Relaxed surfaces of RuSeS (P213)

Miller indices refer to the conventional cell with roughly a = 5.8 Å. A slab's termination, or an adsorbate's site, needn't be the most stable one. Unless it was free, the lattice is the bulk crystal's, which may come from another functional.

A (100) slab (8 Ru, 8 S and 8 Se atoms), relaxed in r2SCAN:
24
Lattice="5.8038 0 0 0 5.8038 0 0 0 24.4935" pbc="T T F"
Se 0.711 5.111 7.205
S 2.229 2.203 7.308
Ru 2.915 0.12 7.968
Ru 0.115 2.916 8.052
S 5.144 0.695 8.539
Se 3.603 3.615 8.538
Se 2.214 0.662 10.123
S 0.676 3.557 10.109
Ru 5.756 5.726 10.746
Ru 2.862 2.926 10.837
Se 5.118 2.187 11.49
S 3.577 5.104 11.479
S 2.226 2.202 13.015
Se 0.686 5.089 13.003
Ru 2.942 0.024 13.656
Ru 0.048 2.825 13.748
S 5.128 0.655 14.384
Se 3.59 3.564 14.371
Se 2.2 0.713 15.956
S 0.659 3.597 15.955
Ru 5.689 0.014 16.441
Ru 2.889 3.021 16.525
S 3.575 5.105 17.186
Se 5.093 2.209 17.289

A (110) slab (12 Ru, 12 S and 12 Se atoms), relaxed in r2SCAN:
36
Lattice="5.8038 0 0 0 8.2079 0 0 0 26.8941" pbc="T T F"
S 5.506 6.187 7.402
Se 2.323 5.061 8.251
S 3.627 3.179 8.362
Ru 5.711 4.242 8.369
Ru 5.779 8.04 8.49
Se 3.424 8.199 9.078
Se 0.719 2.069 9.359
Ru 2.971 2.126 10.36
Se 5.071 5.188 10.419
Ru 2.8 6.155 10.421
S 0.613 7.124 10.416
S 5.122 2.043 11.316
S 2.217 4.103 11.462
Ru 5.734 0.006 12.355
Se 2.205 0.97 12.403
Ru 0.023 4.022 12.421
S 3.537 7.271 12.397
Se 3.559 4.106 13.382
Se 0.657 6.154 13.512
Se 5.107 1.082 14.492
Ru 2.832 2.046 14.539
S 0.636 2.989 14.497
Ru 2.925 6.238 14.473
S 5.119 6.157 15.432
S 2.22 0.009 15.578
S 3.515 3.136 16.478
Ru 5.702 4.105 16.473
Se 2.169 5.072 16.475
Ru 0.069 8.133 16.534
Se 3.621 8.19 17.535
Se 0.522 2.061 17.816
Ru 2.877 2.219 18.404
Ru 2.809 6.018 18.525
S 0.725 7.08 18.532
Se 5.225 5.199 18.644
S 2.604 4.073 19.492

A (201) slab (16 Ru, 16 S and 16 Se atoms), relaxed in r2SCAN:
48
Lattice="5.8038 0 0 0 12.9778 0 0 0 24.3073" pbc="T T F"
S 5.666 12.063 7.331
S 0.7 8.596 7.371
Ru 5.782 1.211 7.823
Se 0.743 3.526 7.932
Se 5.105 6.846 7.901
Ru 2.851 7.779 7.894
Se 3.458 1.612 8.331
Se 2.246 11.296 8.507
Ru 5.718 10.374 8.82
Ru 2.942 3.998 8.968
S 3.531 9.428 9.242
S 2.215 6.192 9.364
S 5.141 4.209 9.785
S 0.6 0.914 9.922
Ru 2.787 0.003 10.217
Ru 0.043 6.432 10.259
Se 5.046 12.032 10.501
Se 0.646 8.782 10.618
Se 2.221 3.524 11.18
Se 3.589 6.797 11.178
Ru 5.752 2.574 11.422
Ru 2.911 9.145 11.508
S 3.564 1.686 11.762
S 2.195 11.391 11.872
S 5.097 9.374 12.435
S 0.662 6.101 12.545
Ru 0.009 11.619 12.8
Ru 2.85 5.213 12.886
Se 0.687 0.99 13.129
Se 5.123 4.263 13.128
Se 3.548 11.982 13.689
Se 2.144 8.732 13.806
Ru 2.945 1.355 14.049
Ru 5.688 7.784 14.09
S 3.502 6.873 14.385
S 2.239 3.578 14.522
S 5.116 1.594 14.943
S 0.629 11.336 15.065
Ru 0.04 3.788 15.339
Ru 2.816 10.39 15.488
Se 5.147 9.469 15.801
Se 0.556 6.174 15.976
Ru 5.753 0.008 16.413
Se 2.203 0.941 16.406
Se 3.645 4.26 16.376
Ru 2.88 6.575 16.485
S 3.602 12.168 16.937
S 2.764 8.701 16.976

A (210) slab (32 Ru, 32 S and 32 Se atoms), relaxed in r2SCAN with the first 44 atoms held:
96
Lattice="11.6077 0 0 0 12.9778 0 0 0 24.8435" pbc="T T F"
Se 3.586 6.183 10.744
Se 9.39 6.183 10.744
S 5.136 12.679 10.723
S 10.94 12.679 10.723
Se 5.12 2.976 10.818
Se 10.924 2.976 10.818
S 3.57 9.486 10.825
S 9.374 9.486 10.825
Ru 5.758 10.403 11.062
Ru 11.562 10.403 11.062
Ru 2.856 3.873 11.186
Ru 8.66 3.873 11.186
S 0.668 4.79 11.423
S 6.472 4.79 11.423
Se 2.218 11.3 11.43
Se 8.022 11.3 11.43
S 2.234 1.597 11.525
S 8.038 1.597 11.525
Se 0.684 8.093 11.504
Se 6.488 8.093 11.504
Ru 0.046 1.236 12.401
Ru 5.85 1.236 12.401
Ru 2.948 7.849 12.442
Ru 8.752 7.849 12.442
Se 3.586 0.992 13.339
Se 9.39 0.992 13.339
S 5.136 7.488 13.318
S 10.94 7.488 13.318
S 3.57 4.295 13.421
S 9.374 4.295 13.421
Se 5.12 10.763 13.414
Se 10.924 10.763 13.414
Ru 5.758 5.212 13.658
Ru 11.562 5.212 13.658
Ru 2.856 11.659 13.781
Ru 8.66 11.659 13.781
Se 2.218 6.109 14.025
Se 8.022 6.109 14.025
S 0.668 12.576 14.018
S 6.472 12.576 14.018
Se 0.684 2.901 14.1
Se 6.488 2.901 14.1
S 2.234 9.383 14.121
S 8.038 9.383 14.121
Ru 0.376 11.492 7.514
Ru 2.642 5.182 7.564
S 0.151 4.902 7.978
Se 2.9 11.388 7.962
S 4.908 4.914 8.141
Se 9.571 11.385 8.077
S 3.668 1.698 8.232
Se 5.139 8.235 8.157
Se 10.882 8.163 8.165
S 9.378 1.79 8.253
Ru 11.545 2.615 8.541
Ru 5.699 2.688 8.598
Ru 2.874 9.032 8.677
Ru 8.71 9.111 8.731
Se 8.047 3.575 8.764
S 6.473 9.978 8.831
Se 0.685 0.354 8.947
Se 6.503 0.387 8.877
Se 2.229 3.336 8.919
S 0.664 9.844 8.949
S 2.222 6.822 9.011
S 7.986 6.913 8.988
Ru 5.825 6.422 9.747
Ru 2.919 0.09 9.833
Ru 8.761 0.069 9.805
Ru 0.101 6.459 9.797
Ru 0.023 8.979 15.003
Ru 5.858 9.024 15.037
Ru 2.999 2.62 15.051
Ru 8.731 2.66 15.076
S 5.114 2.229 15.833
S 10.91 2.211 15.852
Se 5.133 5.743 15.909
Se 9.412 8.681 15.89
S 9.37 12.188 15.886
Se 3.565 8.751 15.961
S 3.585 12.099 16.015
Ru 11.577 0.017 16.127
Se 10.939 5.512 16.081
Ru 5.834 0.003 16.167
Ru 2.84 6.439 16.271
Ru 8.573 6.41 16.291
S 0.666 7.291 16.584
S 6.541 7.388 16.641
Se 2.245 0.851 16.661
Se 8.004 0.909 16.715
S 7.818 4.188 16.741
S 3.067 4.168 16.845
Se 6.639 10.69 16.789
Se 11.599 10.65 16.871
Ru 5.504 3.894 17.273
Ru 9.093 10.537 17.315
